Relaxed structures: I4/mmm MoSi2(110) on Pmn21 Ag3PSe4(010)

6 cells of MoSi2(110) on 2 of Ag3PSe4(010), with [3-3-1] along [100]; the film is strained by +1.8% and +0.6% in the plane and −0.2% along its normal. The learned potential PET-MAD placed the film on the substrate, for up to three pairs of terminations. DFT then relaxed up to 6 Å on each side of the interface, with the rest of the substrate held and the rest of the film rigid, and the same atoms of each slab alone.

The interface (48 Ag, 36 Mo, 16 P, 64 Se and 72 Si atoms), relaxed in r2SCAN+rVV10:
236
Lattice="0 7.9721 0 -13.6347 0 0 0 0 53.76" pbc="T T F"
Se -9.807 1.784 6.938
Se -2.989 1.784 6.938
Se -9.803 6.195 6.936
Se -2.985 6.195 6.936
Se -12.723 7.962 7.927
Se -5.905 7.962 7.927
P -10.497 0.003 8.081
P -3.679 0.003 8.081
Ag -7.552 2.116 8.082
Ag -0.735 2.116 8.082
Ag -7.555 5.837 8.069
Ag -0.737 5.837 8.069
Ag -9.965 3.989 8.441
Ag -3.147 3.989 8.441
Se -12.836 3.983 8.97
Se -6.019 3.983 8.97
Se -9.579 0.003 10.14
Se -2.762 0.003 10.14
Ag -6.838 0 10.411
Ag -0.02 0 10.411
Se -9.247 3.985 10.974
P -7.016 3.987 10.951
Se -2.43 3.985 10.974
P -0.199 3.987 10.951
Ag -10.624 1.806 11.705
Ag -3.807 1.806 11.705
Ag -10.624 6.166 11.705
Ag -3.807 6.166 11.705
Se -13.167 2.17 12.033
Se -6.349 2.17 12.033
Se -13.167 5.802 12.033
Se -6.349 5.802 12.033
Se -9.758 1.816 14.241
Se -2.941 1.816 14.241
Se -9.758 6.157 14.241
Se -2.941 6.157 14.241
Ag -7.216 2.18 14.569
Ag -0.399 2.18 14.569
Ag -7.216 5.792 14.569
Ag -0.399 5.792 14.569
Se -12.659 0 15.318
Se -5.842 0 15.318
P -10.439 0 15.361
P -3.622 0 15.361
Ag -10.229 3.986 15.687
Ag -3.412 3.986 15.687
Se -12.914 3.986 16.061
Se -6.097 3.986 16.061
Se -9.505 0 17.379
Se -2.688 0 17.379
Ag -6.821 0 17.754
Ag -0.003 0 17.754
Se -9.251 3.986 18.122
P -7.031 3.986 18.079
Se -2.433 3.986 18.122
P -0.213 3.986 18.079
Ag -10.624 1.806 18.871
Ag -3.807 1.806 18.871
Ag -10.624 6.166 18.871
Ag -3.807 6.166 18.871
Se -13.167 2.17 19.199
Se -6.349 2.17 19.199
Se -13.167 5.802 19.199
Se -6.349 5.802 19.199
Se -9.758 1.816 21.407
Se -2.941 1.816 21.407
Se -9.758 6.157 21.407
Se -2.941 6.157 21.407
Ag -7.216 2.18 21.735
Ag -0.399 2.18 21.735
Ag -7.216 5.792 21.735
Ag -0.399 5.792 21.735
Se -12.659 0 22.483
P -10.439 0 22.527
Se -5.842 0 22.483
P -3.622 0 22.527
Ag -10.229 3.986 22.852
Ag -3.412 3.986 22.852
Se -12.914 3.986 23.227
Se -6.097 3.986 23.227
Se -9.505 0 24.545
Se -2.688 0 24.545
Ag -6.821 0 24.919
Ag -0.003 0 24.919
P -7.031 3.986 25.245
P -0.213 3.986 25.245
Se -9.251 3.986 25.288
Se -2.433 3.986 25.288
Ag -10.624 1.806 26.037
Ag -3.807 1.806 26.037
Ag -10.624 6.166 26.037
Ag -3.807 6.166 26.037
Se -13.167 2.17 26.364
Se -6.349 2.17 26.364
Se -13.167 5.802 26.364
Se -6.349 5.802 26.364
Se -9.758 1.816 28.573
Se -2.941 1.816 28.573
Se -9.758 6.157 28.573
Se -2.941 6.157 28.573
Ag -7.216 2.18 28.901
Ag -0.399 2.18 28.901
Ag -7.216 5.792 28.901
Ag -0.399 5.792 28.901
Se -12.652 0.033 29.674
P -3.601 0.014 29.713
P -10.426 7.966 29.685
Se -5.821 0.006 29.758
Ag -3.717 3.955 29.861
Se -12.738 3.993 30.166
Ag -10.033 3.91 30.323
Se -6.209 3.841 30.744
Ag -7.11 6.386 31.642
Se -9.36 0.069 31.662
Se -2.533 0.448 31.673
Ag -13.487 7.09 31.947
P -0.245 3.394 32.028
Se -2.328 4.346 32.081
P -6.711 3.266 32.948
Se -8.893 4.176 32.872
Se -6.599 1.023 33.145
Se -12.846 4.958 33.363
Ag -10.398 6.494 33.538
Ag -2.193 6.626 33.469
Se -12.531 1.048 33.604
Ag -3.24 2.344 33.569
Ag -10.196 2.141 33.667
Se -5.4 6.065 33.91
Si -13.597 1.817 35.57
Mo -11.186 0.303 35.742
Mo -6.675 0.382 35.725
Si -4.412 1.722 35.734
Si -6.667 3.027 35.696
Mo -8.971 4.284 35.724
Si -2.105 5.651 35.73
Si -8.963 6.995 35.726
Mo -2.141 0.377 35.825
Si -8.885 1.608 35.827
Si -11.315 3.113 35.844
Si -2.136 3.054 35.761
Mo -4.41 4.361 35.834
Si -6.78 5.611 35.801
Si -11.232 5.675 35.791
Si -13.573 7.027 35.814
Si -4.275 7.007 35.831
Mo -13.477 4.389 35.851
Mo -5.57 6.353 37.942
Si -10.115 1.007 37.969
Si -5.563 1.013 37.951
Si -1.007 1.003 37.964
Mo -12.368 2.342 37.989
Mo -3.274 2.346 38.002
Mo -7.816 2.356 37.984
Si -10.067 3.675 37.974
Si -5.518 3.674 37.962
Si -0.998 3.682 38.001
Si -12.383 5.006 38.002
Si -7.851 4.971 37.993
Si -3.285 4.993 37.971
Mo -10.07 6.32 37.981
Mo -1.007 6.329 38.022
Si -12.338 7.687 37.96
Si -7.804 7.674 37.962
Si -3.234 7.701 38.007
Mo -11.223 0.353 40.232
Mo -6.681 0.353 40.228
Mo -2.137 0.357 40.244
Si -13.488 1.692 40.242
Si -8.939 1.691 40.235
Si -4.399 1.694 40.232
Si -11.244 3.002 40.231
Si -6.694 3.007 40.241
Si -2.152 3.004 40.24
Mo -13.498 4.341 40.244
Mo -8.955 4.342 40.234
Mo -4.42 4.349 40.229
Si -11.21 5.679 40.238
Si -6.671 5.683 40.235
Si -2.127 5.678 40.245
Si -13.509 6.994 40.237
Si -8.964 6.994 40.238
Si -4.427 6.994 40.237
Si -10.111 1.015 42.486
Si -5.566 1.015 42.486
Si -1.021 1.015 42.486
Mo -12.365 2.35 42.486
Mo -7.82 2.35 42.486
Mo -3.275 2.35 42.486
Si -10.072 3.687 42.486
Si -5.527 3.687 42.486
Si -0.982 3.687 42.486
Si -12.383 5.001 42.486
Si -7.838 5.001 42.486
Si -3.293 5.001 42.486
Mo -10.092 6.336 42.486
Mo -5.547 6.336 42.486
Mo -1.003 6.336 42.486
Si -12.344 7.674 42.486
Si -7.799 7.674 42.486
Si -3.255 7.674 42.486
Mo -11.227 0.356 44.702
Mo -6.682 0.356 44.702
Mo -2.138 0.356 44.702
Si -13.486 1.694 44.743
Si -8.941 1.694 44.743
Si -4.397 1.694 44.743
Si -11.24 3.006 44.741
Si -6.695 3.006 44.741
Si -2.15 3.006 44.741
Mo -13.5 4.342 44.702
Mo -8.955 4.342 44.702
Mo -4.41 4.342 44.702
Si -11.214 5.68 44.743
Si -6.669 5.68 44.743
Si -2.124 5.68 44.743
Si -13.512 6.992 44.741
Si -8.967 6.992 44.741
Si -4.422 6.992 44.741
Mo -12.361 2.349 46.874
Mo -7.816 2.349 46.874
Mo -3.271 2.349 46.874
Mo -10.088 6.335 46.874
Mo -5.544 6.335 46.874
Mo -0.999 6.335 46.874
Si -10.109 1.006 46.959
Si -5.564 1.006 46.959
Si -1.019 1.006 46.959
Si -10.073 3.693 46.958
Si -5.528 3.693 46.958
Si -0.983 3.693 46.958
Si -12.381 4.992 46.959
Si -7.836 4.992 46.959
Si -3.291 4.992 46.959
Si -12.345 7.679 46.958
Si -7.8 7.679 46.958
Si -3.255 7.679 46.958

The strained slab of I4/mmm MoSi2(110) alone (36 Mo and 72 Si atoms), relaxed in r2SCAN+rVV10:
108
Lattice="0 7.9721 0 -13.6347 0 0 0 0 25.6" pbc="T T F"
Si -13.276 2.05 7.177
Si -8.731 2.05 7.177
Si -4.186 2.05 7.177
Si -11.055 3.281 7.177
Si -6.51 3.281 7.177
Si -1.966 3.281 7.177
Si -11.003 6.037 7.177
Si -6.458 6.037 7.177
Si -1.913 6.037 7.177
Si -13.328 7.268 7.177
Si -8.783 7.268 7.177
Si -4.238 7.268 7.177
Mo -11.029 0.673 7.254
Mo -6.484 0.673 7.254
Mo -1.94 0.673 7.254
Mo -13.302 4.659 7.254
Mo -8.757 4.659 7.254
Mo -4.212 4.659 7.254
Si -12.148 0.023 9.398
Si -7.603 0.023 9.398
Si -3.058 0.023 9.398
Si -9.911 1.323 9.397
Si -5.366 1.323 9.397
Si -0.821 1.323 9.397
Mo -12.165 2.666 9.437
Mo -7.621 2.666 9.437
Mo -3.076 2.666 9.437
Si -9.875 4.009 9.398
Si -5.33 4.009 9.398
Si -0.785 4.009 9.398
Si -12.183 5.309 9.397
Si -7.638 5.309 9.397
Si -3.094 5.309 9.397
Mo -9.893 6.652 9.437
Mo -5.348 6.652 9.437
Mo -0.803 6.652 9.437
Mo -11.029 0.673 11.671
Mo -6.484 0.673 11.671
Mo -1.939 0.673 11.671
Si -13.293 2.007 11.669
Si -8.748 2.007 11.669
Si -4.203 2.007 11.669
Si -11.038 3.325 11.67
Si -6.493 3.325 11.67
Si -1.949 3.325 11.67
Mo -13.302 4.659 11.671
Mo -8.757 4.659 11.671
Mo -4.212 4.659 11.671
Si -11.02 5.994 11.669
Si -6.475 5.994 11.669
Si -1.93 5.994 11.669
Si -13.311 7.311 11.67
Si -8.766 7.311 11.67
Si -4.221 7.311 11.67
Si -12.146 0.017 13.918
Si -7.601 0.017 13.918
Si -3.056 0.017 13.918
Si -9.912 1.33 13.918
Si -5.367 1.33 13.918
Si -0.822 1.33 13.918
Mo -12.166 2.666 13.917
Mo -7.621 2.666 13.917
Mo -3.076 2.666 13.917
Si -9.873 4.003 13.918
Si -5.328 4.003 13.918
Si -0.783 4.003 13.918
Si -12.184 5.316 13.918
Si -7.639 5.316 13.918
Si -3.095 5.316 13.918
Mo -9.893 6.652 13.917
Mo -5.348 6.652 13.917
Mo -0.804 6.652 13.917
Mo -11.029 0.672 16.133
Mo -6.484 0.672 16.133
Mo -1.939 0.672 16.133
Mo -13.301 4.658 16.133
Mo -8.756 4.658 16.133
Mo -4.211 4.658 16.133
Si -13.288 2.009 16.174
Si -8.743 2.009 16.174
Si -4.198 2.009 16.174
Si -11.041 3.322 16.172
Si -6.496 3.322 16.172
Si -1.951 3.322 16.172
Si -11.015 5.995 16.174
Si -6.47 5.995 16.174
Si -1.925 5.995 16.174
Si -13.313 7.308 16.172
Si -8.768 7.308 16.172
Si -4.224 7.308 16.172
Mo -12.162 2.665 18.305
Mo -7.617 2.665 18.305
Mo -3.072 2.665 18.305
Mo -9.89 6.651 18.305
Mo -5.345 6.651 18.305
Mo -0.8 6.651 18.305
Si -12.146 0.023 18.39
Si -7.601 0.023 18.39
Si -3.057 0.023 18.39
Si -9.91 1.321 18.39
Si -5.365 1.321 18.39
Si -0.82 1.321 18.39
Si -9.874 4.009 18.39
Si -5.329 4.009 18.39
Si -0.784 4.009 18.39
Si -12.182 5.307 18.39
Si -7.637 5.307 18.39
Si -3.093 5.307 18.39
